Relaxed structures from a DFT study of Re at the Σ3 (111)[1-10] symmetric tilt grain boundary in bcc Mo

They can include metastable forms and reference structures, such as a clean host or a free molecule. Learned potentials proposed many of the starting structures, and made any amorphous part.

A slab (Mo119Re), relaxed in r2SCAN with the first 20 atoms held:
120
Lattice="8.9117 0 0 4.4559 7.7178 0 0 0 39.11" pbc="T T F"
Mo 5.629 3.098 18.113
Mo 10.085 3.098 18.113
Mo 7.857 6.957 18.113
Mo 12.313 6.957 18.113
Mo 1.177 0.522 18.783
Mo 5.633 0.522 18.783
Mo 3.405 4.381 18.783
Mo 7.861 4.381 18.783
Mo 3.335 1.945 20.019
Mo 7.791 1.945 20.019
Mo 5.563 5.804 20.019
Mo 10.019 5.804 20.019
Mo 1.04 0.786 21.205
Mo 5.496 0.786 21.205
Mo 3.268 4.644 21.205
Mo 7.724 4.644 21.205
Mo 5.498 3.351 21.928
Mo 9.954 3.351 21.928
Mo 7.726 7.21 21.928
Mo 12.182 7.21 21.928
Mo 3.449 1.828 6.502
Mo 7.817 1.828 6.502
Mo 5.633 5.611 6.503
Mo 10.089 5.662 6.505
Mo 10.089 3.088 7.213
Mo 7.857 6.954 7.213
Mo 12.322 6.954 7.213
Re 5.633 3.092 7.27
Mo 1.178 0.518 7.914
Mo 5.633 0.509 7.925
Mo 3.398 4.381 7.926
Mo 7.868 4.381 7.926
Mo 3.408 1.808 8.956
Mo 7.86 1.808 8.956
Mo 5.634 5.664 8.956
Mo 10.09 5.665 8.956
Mo 10.09 3.091 9.833
Mo 7.861 6.951 9.833
Mo 12.319 6.951 9.833
Mo 5.634 3.092 9.863
Mo 1.178 0.521 10.781
Mo 5.634 0.522 10.785
Mo 3.406 4.379 10.785
Mo 7.861 4.379 10.785
Mo 3.404 1.806 11.691
Mo 7.864 1.806 11.691
Mo 5.634 5.669 11.691
Mo 10.09 5.667 11.69
Mo 5.634 3.091 12.619
Mo 10.09 3.091 12.612
Mo 7.862 6.95 12.612
Mo 12.318 6.95 12.612
Mo 1.178 0.518 13.51
Mo 5.634 0.517 13.511
Mo 3.406 4.377 13.511
Mo 7.863 4.377 13.511
Mo 3.407 1.802 14.419
Mo 7.863 1.802 14.419
Mo 5.635 5.661 14.419
Mo 10.091 5.661 14.418
Mo 5.635 3.09 15.322
Mo 10.091 3.09 15.32
Mo 7.863 6.949 15.32
Mo 12.319 6.949 15.32
Mo 1.176 0.525 16.219
Mo 5.632 0.525 16.22
Mo 3.404 4.384 16.22
Mo 7.86 4.384 16.22
Mo 3.407 1.802 17.153
Mo 7.863 1.802 17.153
Mo 5.635 5.661 17.153
Mo 10.091 5.661 17.153
Mo 3.266 2.073 22.865
Mo 7.722 2.073 22.865
Mo 5.494 5.932 22.865
Mo 9.95 5.932 22.865
Mo 1.042 0.782 23.8
Mo 5.498 0.782 23.8
Mo 3.27 4.641 23.8
Mo 7.726 4.641 23.8
Mo 5.494 3.359 24.684
Mo 9.95 3.359 24.684
Mo 7.722 7.218 24.684
Mo 12.178 7.218 24.684
Mo 3.266 2.071 25.587
Mo 7.722 2.071 25.587
Mo 5.494 5.93 25.587
Mo 9.95 5.93 25.587
Mo 1.039 0.783 26.494
Mo 5.495 0.783 26.494
Mo 3.267 4.642 26.494
Mo 7.723 4.642 26.494
Mo 5.495 3.358 27.411
Mo 9.951 3.358 27.411
Mo 7.723 7.217 27.411
Mo 12.179 7.217 27.411
Mo 3.267 2.072 28.325
Mo 7.723 2.072 28.325
Mo 5.495 5.931 28.325
Mo 9.95 5.931 28.325
Mo 1.039 0.783 29.26
Mo 5.495 0.783 29.26
Mo 3.267 4.642 29.26
Mo 7.723 4.642 29.26
Mo 5.495 3.356 30.153
Mo 9.951 3.356 30.153
Mo 7.723 7.215 30.153
Mo 12.179 7.215 30.153
Mo 3.267 2.067 31.159
Mo 7.723 2.067 31.159
Mo 5.495 5.926 31.159
Mo 9.951 5.926 31.159
Mo 1.039 0.783 31.882
Mo 5.495 0.783 31.882
Mo 3.267 4.641 31.882
Mo 7.723 4.641 31.882
Mo 5.495 3.35 32.607
Mo 9.951 3.35 32.607
Mo 7.723 7.209 32.607
Mo 12.179 7.209 32.607

A slab (Mo119Re), relaxed in r2SCAN with the first 20 atoms held:
120
Lattice="8.9117 0 0 4.4559 7.7178 0 0 0 39.11" pbc="T T F"
Mo 5.629 3.098 18.113
Mo 10.085 3.098 18.113
Mo 7.857 6.957 18.113
Mo 12.313 6.957 18.113
Mo 1.177 0.522 18.783
Mo 5.633 0.522 18.783
Mo 3.405 4.381 18.783
Mo 7.861 4.381 18.783
Mo 3.335 1.945 20.019
Mo 7.791 1.945 20.019
Mo 5.563 5.804 20.019
Mo 10.019 5.804 20.019
Mo 1.04 0.786 21.205
Mo 5.496 0.786 21.205
Mo 3.268 4.644 21.205
Mo 7.724 4.644 21.205
Mo 5.498 3.351 21.928
Mo 9.954 3.351 21.928
Mo 7.726 7.21 21.928
Mo 12.182 7.21 21.928
Mo 7.86 1.806 6.499
Mo 5.64 5.653 6.499
Mo 10.081 5.653 6.499
Re 3.404 1.799 6.572
Mo 5.626 3.085 7.21
Mo 10.095 3.085 7.21
Mo 12.316 6.947 7.215
Mo 7.861 6.954 7.21
Mo 1.174 0.512 7.92
Mo 5.636 0.512 7.92
Mo 3.405 4.377 7.919
Mo 7.861 4.37 7.935
Mo 7.861 1.804 8.95
Mo 5.635 5.661 8.95
Mo 10.087 5.661 8.95
Mo 3.405 1.803 8.978
Mo 5.632 3.087 9.842
Mo 10.09 3.087 9.842
Mo 7.861 6.948 9.842
Mo 12.317 6.947 9.836
Mo 1.176 0.517 10.787
Mo 5.635 0.517 10.787
Mo 3.405 4.378 10.787
Mo 7.861 4.377 10.788
Mo 3.405 1.805 11.708
Mo 7.861 1.805 11.69
Mo 5.634 5.663 11.69
Mo 10.089 5.663 11.69
Mo 5.635 3.089 12.615
Mo 10.089 3.089 12.615
Mo 7.862 6.946 12.615
Mo 12.317 6.947 12.615
Mo 1.176 0.514 13.513
Mo 5.636 0.514 13.513
Mo 3.406 4.376 13.512
Mo 7.862 4.374 13.511
Mo 3.406 1.8 14.419
Mo 7.862 1.8 14.418
Mo 5.634 5.659 14.418
Mo 10.09 5.659 14.418
Mo 5.634 3.088 15.322
Mo 10.091 3.089 15.322
Mo 7.863 6.948 15.322
Mo 12.319 6.948 15.322
Mo 1.176 0.524 16.219
Mo 5.632 0.524 16.219
Mo 3.404 4.382 16.22
Mo 7.859 4.383 16.22
Mo 3.407 1.801 17.155
Mo 7.863 1.801 17.154
Mo 5.635 5.66 17.154
Mo 10.09 5.66 17.154
Mo 3.266 2.073 22.865
Mo 7.722 2.073 22.865
Mo 5.494 5.932 22.865
Mo 9.95 5.932 22.865
Mo 1.042 0.782 23.8
Mo 5.498 0.782 23.8
Mo 3.27 4.641 23.8
Mo 7.726 4.641 23.8
Mo 5.494 3.359 24.684
Mo 9.95 3.359 24.684
Mo 7.722 7.218 24.684
Mo 12.178 7.218 24.684
Mo 3.266 2.07 25.587
Mo 7.722 2.07 25.587
Mo 5.494 5.929 25.587
Mo 9.95 5.929 25.587
Mo 1.039 0.783 26.493
Mo 5.495 0.783 26.493
Mo 3.267 4.641 26.493
Mo 7.723 4.641 26.493
Mo 5.495 3.357 27.41
Mo 9.951 3.357 27.41
Mo 7.723 7.216 27.41
Mo 12.179 7.216 27.41
Mo 3.267 2.071 28.324
Mo 7.723 2.071 28.324
Mo 5.495 5.93 28.324
Mo 9.95 5.93 28.324
Mo 1.039 0.782 29.259
Mo 5.495 0.782 29.259
Mo 3.267 4.641 29.259
Mo 7.723 4.641 29.259
Mo 5.495 3.355 30.151
Mo 9.951 3.355 30.152
Mo 7.723 7.214 30.152
Mo 12.179 7.214 30.152
Mo 3.267 2.066 31.158
Mo 7.723 2.066 31.158
Mo 5.495 5.924 31.158
Mo 9.951 5.924 31.158
Mo 1.039 0.781 31.881
Mo 5.495 0.781 31.881
Mo 3.267 4.64 31.881
Mo 7.723 4.64 31.881
Mo 5.495 3.348 32.605
Mo 9.951 3.348 32.605
Mo 7.723 7.207 32.605
Mo 12.179 7.207 32.605

A slab (Mo119Re), relaxed in r2SCAN with the first 20 atoms held:
120
Lattice="8.9117 0 0 4.4559 7.7178 0 0 0 39.11" pbc="T T F"
Mo 5.629 3.098 18.113
Mo 10.085 3.098 18.113
Mo 7.857 6.957 18.113
Mo 12.313 6.957 18.113
Mo 1.177 0.522 18.783
Mo 5.633 0.522 18.783
Mo 3.405 4.381 18.783
Mo 7.861 4.381 18.783
Mo 3.335 1.945 20.019
Mo 7.791 1.945 20.019
Mo 5.563 5.804 20.019
Mo 10.019 5.804 20.019
Mo 1.04 0.786 21.205
Mo 5.496 0.786 21.205
Mo 3.268 4.644 21.205
Mo 7.724 4.644 21.205
Mo 5.498 3.351 21.928
Mo 9.954 3.351 21.928
Mo 7.726 7.21 21.928
Mo 12.182 7.21 21.928
Mo 3.385 1.788 6.509
Mo 7.88 1.788 6.509
Mo 5.632 5.68 6.509
Mo 10.088 5.658 6.505
Mo 5.633 3.09 7.222
Mo 10.089 3.08 7.232
Mo 7.853 6.952 7.232
Mo 12.324 6.952 7.232
Re 1.177 0.513 7.95
Mo 5.633 0.52 7.925
Mo 3.41 4.37 7.926
Mo 7.856 4.37 7.926
Mo 3.404 1.802 8.959
Mo 7.862 1.803 8.959
Mo 5.633 5.664 8.959
Mo 10.089 5.662 8.951
Mo 5.633 3.089 9.846
Mo 10.089 3.088 9.84
Mo 7.86 6.948 9.84
Mo 12.318 6.948 9.84
Mo 1.177 0.518 10.774
Mo 5.633 0.52 10.784
Mo 3.407 4.376 10.785
Mo 7.86 4.376 10.785
Mo 3.402 1.804 11.693
Mo 7.864 1.804 11.693
Mo 5.633 5.667 11.693
Mo 10.089 5.664 11.688
Mo 5.634 3.089 12.613
Mo 10.089 3.087 12.612
Mo 7.86 6.949 12.612
Mo 12.319 6.949 12.613
Mo 1.178 0.516 13.518
Mo 5.634 0.516 13.511
Mo 3.406 4.375 13.511
Mo 7.862 4.375 13.511
Mo 3.407 1.801 14.419
Mo 7.862 1.801 14.419
Mo 5.634 5.659 14.419
Mo 10.09 5.659 14.418
Mo 5.635 3.089 15.321
Mo 10.091 3.09 15.322
Mo 7.864 6.947 15.322
Mo 12.318 6.947 15.322
Mo 1.176 0.524 16.218
Mo 5.631 0.524 16.219
Mo 3.404 4.383 16.219
Mo 7.859 4.383 16.219
Mo 3.407 1.801 17.154
Mo 7.863 1.801 17.154
Mo 5.635 5.66 17.154
Mo 10.091 5.66 17.155
Mo 3.266 2.073 22.865
Mo 7.722 2.073 22.865
Mo 5.494 5.932 22.865
Mo 9.95 5.932 22.865
Mo 1.042 0.782 23.8
Mo 5.498 0.782 23.8
Mo 3.27 4.641 23.8
Mo 7.726 4.641 23.8
Mo 5.494 3.359 24.684
Mo 9.95 3.359 24.684
Mo 7.722 7.218 24.684
Mo 12.178 7.218 24.684
Mo 3.266 2.07 25.588
Mo 7.722 2.07 25.588
Mo 5.494 5.929 25.588
Mo 9.95 5.929 25.587
Mo 1.039 0.783 26.494
Mo 5.495 0.783 26.494
Mo 3.267 4.641 26.494
Mo 7.723 4.641 26.494
Mo 5.495 3.357 27.411
Mo 9.951 3.357 27.411
Mo 7.723 7.216 27.411
Mo 12.179 7.216 27.411
Mo 3.267 2.071 28.325
Mo 7.723 2.071 28.325
Mo 5.495 5.93 28.325
Mo 9.95 5.93 28.325
Mo 1.039 0.782 29.26
Mo 5.495 0.782 29.26
Mo 3.267 4.641 29.26
Mo 7.723 4.641 29.26
Mo 5.495 3.355 30.153
Mo 9.951 3.355 30.153
Mo 7.723 7.214 30.153
Mo 12.179 7.214 30.153
Mo 3.267 2.066 31.159
Mo 7.723 2.066 31.159
Mo 5.495 5.925 31.159
Mo 9.951 5.925 31.159
Mo 1.039 0.781 31.882
Mo 5.495 0.781 31.882
Mo 3.267 4.64 31.882
Mo 7.723 4.64 31.883
Mo 5.495 3.349 32.607
Mo 9.951 3.349 32.607
Mo 7.723 7.207 32.607
Mo 12.179 7.208 32.607
